Relaxed point defects in SbAs3Se6 (P21/m)

Each is one defect in a periodic cell, named by the atoms that it adds and removes. Nearby atoms may have rearranged, and its site needn't be the most stable one. Unless it was free, the lattice is the bulk crystal's, which may come from another functional.

One interstitial Se atom (As18Sb6Se37, charge -1, atomic moments summing to 0.6 μB), relaxed in r2SCAN+rVV10:
61
Lattice="0 -11.426 0 -11.6417 0 0.0187 3.5917 0 -11.5815" pbc="T T T"
Se 1.86 -8.5 -11.505
Se 1.688 -0.951 -11.482
Se 2.01 -4.608 -11.35
As -0.833 -8.537 -11.035
As -0.958 -0.963 -10.759
As -0.834 -4.618 -10.749
Se -3.367 -8.549 -10.383
Se -3.339 -4.782 -10.377
Se -3.503 -0.874 -10.334
As 2.007 -10.441 -9.875
Se -7.225 -1.329 -9.86
As 2.058 -6.579 -9.818
As 2.207 -2.643 -9.748
Se -0.195 -10.449 -8.956
Se -0.203 -6.596 -9.003
Se -0.544 -2.83 -9.007
Se -6.118 -6.672 -8.155
Se -6.076 -2.941 -8.152
Se -6.115 -10.431 -8.105
Se -9.116 -8.626 -7.289
As -4.621 -8.598 -7.273
As -4.469 -4.851 -7.256
Se -9.186 -4.751 -7.334
As -4.48 -0.926 -7.236
Se -9.182 -0.958 -7.129
Se -2.63 -10.506 -6.505
Se -2.461 -6.677 -6.47
Se -2.58 -2.855 -6.442
Sb -7.789 -6.667 -6.045
Sb -7.756 -2.887 -6.004
Sb -7.717 -10.484 -5.894
Sb -0.118 -8.591 -5.734
Sb -0.235 -4.746 -5.661
Sb -0.139 -0.931 -5.568
Se -5.475 -8.545 -5.023
Se -5.366 -4.814 -5.038
Se -5.495 -0.979 -5.047
Se 1.103 -6.674 -4.393
Se 1.195 -10.434 -4.282
Se 1.155 -2.859 -4.298
As -3.388 -10.443 -4.226
As -3.352 -6.664 -4.236
As -3.427 -2.856 -4.19
Se -1.77 -8.64 -3.498
Se -1.815 -4.754 -3.421
Se -1.831 -0.943 -3.404
Se -7.781 -8.534 -2.565
Se -7.487 -4.734 -2.538
Se -7.756 -0.954 -2.514
As -9.871 -4.863 -2.061
As -10.078 -8.55 -1.856
As -10.073 -0.976 -1.859
Se -4.68 -6.719 -1.199
Se -4.743 -10.435 -1.145
Se -4.73 -2.765 -1.093
As -7.209 -2.878 -0.657
As -7.237 -10.453 -0.552
As -7.131 -6.684 -0.642
Se -10.082 -3.058 -0.401
Se -9.975 -6.604 -0.289
Se -10.059 -10.453 -0.199

One interstitial Se atom (As18Sb6Se37, charge +1, atomic moments summing to 0.7 μB), relaxed in r2SCAN+rVV10:
61
Lattice="0 -11.426 0 -11.6417 0 0.0187 3.5917 0 -11.5815" pbc="T T T"
Se 1.824 -8.593 -11.542
Se 1.925 -4.765 -11.514
Se 1.682 -0.979 -11.54
Se -6.183 -3.777 -11.089
Se -6.808 -1.526 -11.022
As -0.868 -8.609 -10.916
As -0.801 -4.81 -10.891
As -0.887 -0.98 -10.889
Se -3.359 -8.608 -10.31
Se -3.204 -4.81 -10.251
Se -3.422 -0.981 -10.265
As 2.008 -10.49 -9.893
As 2.087 -6.704 -9.899
As 2.006 -2.89 -9.847
Se -0.196 -6.661 -9.077
Se -0.237 -10.482 -9.028
Se -0.264 -2.919 -9.044
Se -6.148 -10.442 -8.196
Se -6.143 -6.6 -8.221
Se -6.173 -2.803 -8.018
Se -9.16 -8.57 -7.376
Se -9.184 -4.739 -7.354
As -4.576 -8.526 -7.316
As -4.587 -4.722 -7.275
Se -9.182 -0.965 -7.344
As -4.612 -0.898 -7.258
Se -2.595 -10.391 -6.534
Se -2.597 -6.624 -6.548
Se -2.578 -2.801 -6.527
Sb -7.783 -10.467 -6.076
Sb -7.766 -6.672 -6.097
Sb -7.911 -2.863 -5.956
Sb -0.215 -0.851 -5.657
Sb -0.241 -8.458 -5.609
Sb -0.25 -4.652 -5.627
Se -5.501 -8.51 -5.095
Se -5.467 -4.71 -5.041
Se -5.466 -0.877 -5
Se 1.181 -10.378 -4.4
Se 1.19 -6.545 -4.374
As -3.455 -10.407 -4.295
As -3.443 -6.583 -4.303
As -3.448 -2.769 -4.293
Se 1.103 -2.757 -4.332
Se -1.835 -8.491 -3.462
Se -1.86 -4.708 -3.466
Se -1.862 -0.865 -3.493
Se -7.685 -8.551 -2.481
Se -7.771 -4.773 -2.445
Se -7.951 -0.995 -2.382
As -10.073 -8.457 -2.02
As -10.09 -4.806 -1.764
As -10.249 -0.667 -1.756
Se -4.748 -6.719 -1.179
Se -4.8 -10.531 -1.132
Se -4.797 -2.831 -1.141
As -7.177 -6.746 -0.602
As -7.261 -10.518 -0.518
As -7.204 -2.97 -0.457
Se -10.12 -6.758 -0.267
Se -10.111 -10.15 -0.232

One interstitial As atom (As19Sb6Se36, charge +3), loosely relaxed in r2SCAN+rVV10:
61
Lattice="0 -11.426 0 -11.6417 0 0.0187 3.5917 0 -11.5815" pbc="T T T"
As -0.896 -8.553 -11.02
As -0.894 -4.767 -11.025
As -0.916 -0.947 -11.025
Se -3.354 -8.545 -10.36
Se -3.35 -4.778 -10.371
Se -3.383 -0.949 -10.351
As 1.972 -10.483 -10.068
As 1.964 -2.853 -10.071
As 2.046 -6.665 -9.972
Se -0.235 -10.465 -9.148
Se -0.21 -6.658 -9.144
Se -0.241 -2.863 -9.145
As -7.54 -0.937 -8.971
Se -6.206 -10.52 -8.061
Se -6.135 -6.694 -8.093
Se -6.171 -2.818 -8.096
Se -9.061 -4.787 -7.255
Se -9.102 -8.65 -7.249
As -4.487 -8.425 -7.179
As -4.501 -4.943 -7.194
As -4.401 -0.971 -7.18
Se -9.108 -1.029 -7.13
Se -2.695 -6.688 -6.647
Se -2.612 -2.883 -6.557
Se -2.595 -10.452 -6.539
Sb -7.79 -6.725 -5.92
Sb -7.703 -10.466 -5.765
Sb 0.107 -4.72 -5.762
Sb -7.646 -2.983 -5.79
Sb 0.081 -8.511 -5.749
Sb -0.398 -0.889 -5.633
Se -5.488 -8.579 -4.994
Se -5.482 -4.796 -5.006
Se -5.401 -0.96 -4.97
Se 1.174 -2.761 -4.392
Se 1.113 -10.462 -4.347
As -3.45 -10.393 -4.264
Se 1.253 -6.617 -4.3
As -3.449 -2.892 -4.281
As -3.261 -6.639 -4.185
Se -1.784 -8.515 -3.556
Se -1.775 -4.795 -3.566
Se -1.881 -0.965 -3.477
Se -7.911 -8.576 -2.472
Se -7.88 -4.732 -2.484
Se -7.883 -0.934 -2.455
As -10.18 -8.54 -1.66
As -10.163 -4.746 -1.703
As -10.179 -0.936 -1.665
Se -4.779 -6.659 -1.272
Se -4.809 -2.837 -1.259
Se -4.812 -10.466 -1.246
As -7.28 -10.471 -0.585
As -7.271 -6.657 -0.608
As -7.27 -2.845 -0.601
Se -1.724 -8.557 -0.065
Se -1.715 -4.785 -0.064
Se -1.827 -0.955 -0.144
Se -10.031 -10.471 -0.018
Se -10.005 -6.631 -0.033
Se -10.032 -2.846 -0.05

One interstitial As atom (As19Sb6Se36, charge +1), loosely relaxed in r2SCAN+rVV10:
61
Lattice="0 -11.426 0 -11.6417 0 0.0187 3.5917 0 -11.5815" pbc="T T T"
Se 1.875 -8.596 -11.503
Se 1.946 -4.818 -11.49
Se 1.694 -0.981 -11.503
Se -6.277 -3.767 -11.04
As -0.729 -0.997 -11.008
As -0.824 -8.6 -10.906
As -0.767 -4.842 -10.836
As -6.189 -1.4 -10.801
Se -3.319 -8.577 -10.337
Se -3.192 -4.789 -10.289
Se -3.808 -0.982 -10.344
As 2.107 -6.728 -9.867
As 2.048 -10.456 -9.82
As 2.108 -3.022 -9.776
Se -0.203 -6.687 -9.064
Se -0.195 -10.455 -9.01
Se -0.173 -2.965 -9.035
Se -6.107 -6.609 -8.261
Se -6.162 -10.445 -8.161
Se -6.187 -2.814 -7.988
Se -9.149 -8.586 -7.368
Se -9.169 -4.729 -7.357
As -4.559 -8.555 -7.335
As -4.56 -4.71 -7.277
Se -9.154 -0.973 -7.295
As -4.623 -0.913 -7.233
Se -2.598 -10.412 -6.555
Se -2.606 -6.618 -6.556
Se -2.583 -2.799 -6.558
Sb -7.669 -6.678 -6.135
Sb -7.758 -10.474 -6.015
Sb -7.875 -2.875 -5.899
Sb -0.175 -8.467 -5.654
Sb -0.229 -4.645 -5.654
Sb -0.134 -0.863 -5.718
Se -5.507 -8.502 -5.126
Se -5.475 -4.745 -5.052
Se -5.494 -0.877 -4.978
Se 1.159 -10.389 -4.399
Se 1.193 -6.533 -4.419
As -3.379 -10.399 -4.292
As -3.41 -6.595 -4.299
As -3.398 -2.757 -4.307
Se 1.096 -2.758 -4.332
Se -1.797 -8.497 -3.473
Se -1.843 -4.707 -3.48
Se -1.83 -0.871 -3.527
Se -7.6 -8.51 -2.526
Se -7.757 -4.765 -2.487
Se -7.847 -0.912 -2.459
As -10.019 -8.43 -2.089
As -10.077 -4.766 -1.734
As -10.093 -0.744 -1.618
Se -4.742 -10.53 -1.16
Se -4.706 -6.715 -1.173
Se -4.738 -2.843 -1.176
As -7.231 -10.396 -0.656
As -7.129 -6.714 -0.566
As -7.146 -3.016 -0.62
Se -10.079 -10.093 -0.3
Se -10.095 -6.769 -0.316

One interstitial As atom (As19Sb6Se36, charge +2, atomic moments summing to 0.6 μB), loosely relaxed in r2SCAN+rVV10:
61
Lattice="0 -11.426 0 -11.6417 0 0.0187 3.5917 0 -11.5815" pbc="T T T"
As -0.826 -8.488 -11.019
As -0.919 -4.737 -10.997
As -0.902 -0.919 -11.015
Se -3.326 -8.53 -10.319
Se -3.368 -4.743 -10.334
Se -3.348 -0.916 -10.321
As 2.098 -10.518 -10.238
As 1.96 -2.834 -10.058
As 2.053 -6.603 -10.01
Se -0.046 -10.491 -9.164
Se -0.211 -6.634 -9.132
Se -0.264 -2.831 -9.149
As -7.75 -0.717 -9.032
Se -6.137 -6.693 -8.104
Se -6.153 -2.942 -8.063
Se -6.221 -10.542 -8.036
Se -9.102 -8.685 -7.256
As -4.456 -8.386 -7.183
As -4.579 -4.854 -7.249
Se -9.072 -4.815 -7.247
As -4.485 -1.066 -7.215
Se -9.098 -1.071 -7.07
Se -2.556 -10.505 -6.576
Se -2.632 -6.738 -6.615
Se -2.592 -2.921 -6.56
Sb -7.809 -6.768 -5.942
Sb -7.597 -3.021 -5.785
Sb -7.723 -10.48 -5.736
Sb 0.002 -8.553 -5.715
Sb 0.101 -4.734 -5.732
Sb -0.395 -0.915 -5.64
Se -5.47 -8.611 -5.004
Se -5.42 -4.844 -4.979
Se -5.426 -1.02 -4.98
Se 1.179 -2.789 -4.364
Se 1.117 -10.491 -4.331
As -3.414 -10.437 -4.317
Se 1.244 -6.654 -4.292
As -3.434 -2.955 -4.292
As -3.276 -6.677 -4.238
Se -1.771 -8.606 -3.553
Se -1.772 -4.856 -3.562
Se -1.865 -1.001 -3.486
Se -7.918 -8.548 -2.432
Se -7.861 -4.72 -2.448
Se -7.886 -0.917 -2.438
As -10.159 -4.714 -1.704
As -10.18 -0.931 -1.651
As -10.204 -8.508 -1.643
Se -4.816 -10.43 -1.25
Se -4.829 -2.828 -1.255
Se -4.826 -6.643 -1.24
As -7.251 -10.428 -0.551
As -7.29 -6.652 -0.552
As -7.278 -2.818 -0.591
Se -1.781 -8.24 -0.213
Se -1.81 -1.041 -0.2
Se -1.739 -4.714 -0.055
Se -10.059 -10.463 -0.004
Se -10.05 -6.605 -0.025
Se -10.042 -2.843 -0.027

One Sb vacancy (As18Sb5Se36, charge -3), relaxed in r2SCAN+rVV10:
59
Lattice="0 -11.426 0 -11.6417 0 0.0187 3.5917 0 -11.5815" pbc="T T T"
Se 1.97 -8.587 -11.402
Se 1.924 -4.766 -11.401
Se 1.962 -0.97 -11.415
As -0.834 -8.576 -11.017
As -0.72 -4.768 -10.98
As -0.837 -0.962 -11.009
Se -3.302 -8.57 -10.369
Se -3.308 -4.765 -10.36
Se -3.308 -0.958 -10.362
As 2.086 -10.51 -9.776
As 2.064 -6.768 -9.651
As 2.062 -2.818 -9.677
Se -0.244 -10.491 -9.083
Se -0.313 -6.654 -9.135
Se -0.311 -2.917 -9.135
Se -6.142 -6.702 -8.166
Se -6.176 -2.78 -8.157
Se -6.167 -10.46 -8.044
Se -9.32 -8.52 -7.44
Se 2.266 -1.038 -7.435
As -4.632 -8.697 -7.31
Se -9.183 -4.787 -7.29
As -4.656 -0.828 -7.301
As -4.585 -4.768 -7.24
Se -2.546 -10.459 -6.542
Se -2.538 -6.629 -6.497
Se -2.516 -2.856 -6.486
Sb -7.9 -6.81 -6.127
Sb -7.937 -2.747 -6.124
Sb -0.131 -0.9 -5.561
Sb -0.114 -8.549 -5.541
Sb -0.416 -4.726 -5.475
Se -5.387 -8.58 -5.014
Se -5.466 -4.746 -5.031
Se -5.379 -0.907 -5.002
As -3.431 -10.45 -4.297
Se 1.315 -10.448 -4.341
As -3.511 -6.73 -4.286
Se 1.195 -6.644 -4.251
Se 1.167 -2.816 -4.259
As -3.493 -2.734 -4.277
Se -1.849 -8.55 -3.413
Se -1.849 -0.918 -3.408
Se -1.871 -4.739 -3.322
Se -7.836 -8.568 -2.497
Se -7.819 -4.75 -2.487
Se -7.837 -0.946 -2.489
As -10.123 -8.558 -1.753
As -10.117 -4.749 -1.712
As -10.12 -0.94 -1.732
Se -4.745 -10.487 -1.256
Se -4.75 -6.726 -1.278
Se -4.749 -2.819 -1.266
As -7.239 -10.479 -0.634
As -7.204 -6.657 -0.601
As -7.208 -2.873 -0.595
Se -9.978 -10.464 -0.068
Se -9.997 -6.655 -0.079
Se -9.995 -2.863 -0.069

One Sb vacancy (As18Sb5Se36, charge -1), loosely relaxed in r2SCAN+rVV10:
59
Lattice="0 -11.426 0 -11.6417 0 0.0187 3.5917 0 -11.5815" pbc="T T T"
Se 1.907 -4.976 -11.533
Se 1.963 -0.979 -11.343
As -0.882 -8.613 -10.991
As -0.734 -4.829 -10.996
As -0.871 -1.009 -10.983
Se -3.328 -4.798 -10.354
Se -3.34 -1.014 -10.351
Se -3.352 -8.586 -10.347
As 2.067 -6.777 -9.953
As 2.018 -10.459 -9.838
As 2.02 -2.736 -9.514
Se -0.283 -10.487 -9.076
Se -0.232 -6.754 -9.127
Se -0.349 -2.965 -9.103
Se -6.441 -9.986 -8.131
Se -6.161 -6.568 -8.091
Se -6.175 -2.756 -8.142
Se 2.292 -1.143 -7.545
As -4.613 -8.45 -7.315
Se -9.125 -4.894 -7.295
As -4.626 -4.643 -7.267
As -4.65 -0.939 -7.188
Se -8.315 -9.364 -6.757
Se -2.753 -2.661 -6.591
Se -2.524 -10.411 -6.496
Se -2.512 -6.494 -6.534
Sb -7.982 -2.851 -6.071
Sb -7.671 -6.876 -5.899
Sb -0.384 -8.524 -5.611
Sb -0.159 -4.687 -5.593
Sb -0.188 -0.858 -5.601
Se -5.324 -8.42 -5.003
Se -5.444 -4.634 -5.004
Se -5.474 -0.747 -4.987
Se 1.191 -10.373 -4.461
Se 1.166 -6.629 -4.391
As -3.444 -10.453 -4.268
As -3.485 -6.562 -4.315
Se 1.233 -2.757 -4.296
As -3.488 -2.725 -4.258
Se -1.833 -4.526 -3.496
Se -1.839 -8.42 -3.444
Se -1.851 -0.864 -3.42
Se -7.87 -8.612 -2.469
Se -7.859 -4.796 -2.487
Se -7.869 -0.951 -2.465
As -10.152 -8.615 -1.695
As -10.148 -4.815 -1.717
As -10.142 -0.981 -1.715
Se -4.782 -6.764 -1.277
Se -4.782 -10.563 -1.239
Se -4.727 -2.901 -1.222
As -7.25 -10.554 -0.619
As -7.224 -6.713 -0.602
As -7.233 -2.954 -0.57
Se -10.009 -2.912 -0.08
Se -10.004 -10.516 -0.035
Se -1.736 -8.691 -0.01
Se -10.012 -6.714 -0.049

One Sb vacancy (As18Sb5Se36, charge +1), loosely relaxed in r2SCAN+rVV10:
59
Lattice="0 -11.426 0 -11.6417 0 0.0187 3.5917 0 -11.5815" pbc="T T T"
Se 1.96 -0.96 -11.562
Se 1.969 -8.56 -11.541
Se -6.356 -6.624 -11.538
Se -6.354 -2.862 -11.53
Se -6.333 -10.454 -11.411
As -0.809 -8.565 -10.986
As -0.8 -4.756 -10.99
As -0.81 -0.944 -10.988
Se -3.261 -8.542 -10.315
Se -3.283 -4.76 -10.321
Se -3.26 -0.964 -10.317
As 2.103 -10.486 -9.904
As 2.105 -6.677 -9.909
As 2.112 -2.857 -9.934
Se -0.199 -10.477 -9.146
Se -0.166 -6.688 -9.092
Se -0.154 -2.831 -9.096
Se -6.25 -6.741 -8.123
Se -6.265 -2.835 -8.119
As -4.773 -4.788 -7.354
Se -9.142 -8.744 -7.277
Se -9.129 -0.847 -7.275
As -4.526 -8.459 -7.22
Se -9.106 -4.789 -7.231
As -4.556 -1.099 -7.236
Se -2.803 -6.738 -6.662
Se -2.806 -2.794 -6.68
Se -7.635 -10.514 -6.498
Se -2.515 -10.473 -6.528
Sb -7.768 -6.813 -5.898
Sb -7.76 -2.802 -5.881
Sb 0.136 -4.736 -5.742
Sb -0.184 -0.879 -5.59
Sb -0.192 -8.569 -5.545
Se -5.547 -8.645 -5.067
Se -5.633 -4.778 -5.089
Se -5.558 -0.889 -5.088
As -3.459 -10.462 -4.323
As -3.507 -6.627 -4.294
As -3.488 -2.875 -4.307
Se 1.169 -2.825 -4.273
Se 1.051 -10.448 -4.219
Se 1.152 -6.624 -4.242
Se -1.945 -4.76 -3.634
Se -1.951 -8.478 -3.456
Se -1.919 -1.06 -3.489
Se -7.878 -8.58 -2.406
Se -7.858 -4.74 -2.439
Se -7.876 -0.92 -2.393
As -10.128 -4.739 -1.624
As -10.123 -8.586 -1.522
As -10.125 -0.904 -1.515
Se -4.748 -10.463 -1.233
Se -4.73 -6.634 -1.23
Se -4.731 -2.871 -1.234
As -7.201 -10.468 -0.555
As -7.204 -6.658 -0.563
As -7.203 -2.847 -0.571
Se -1.651 -4.768 0
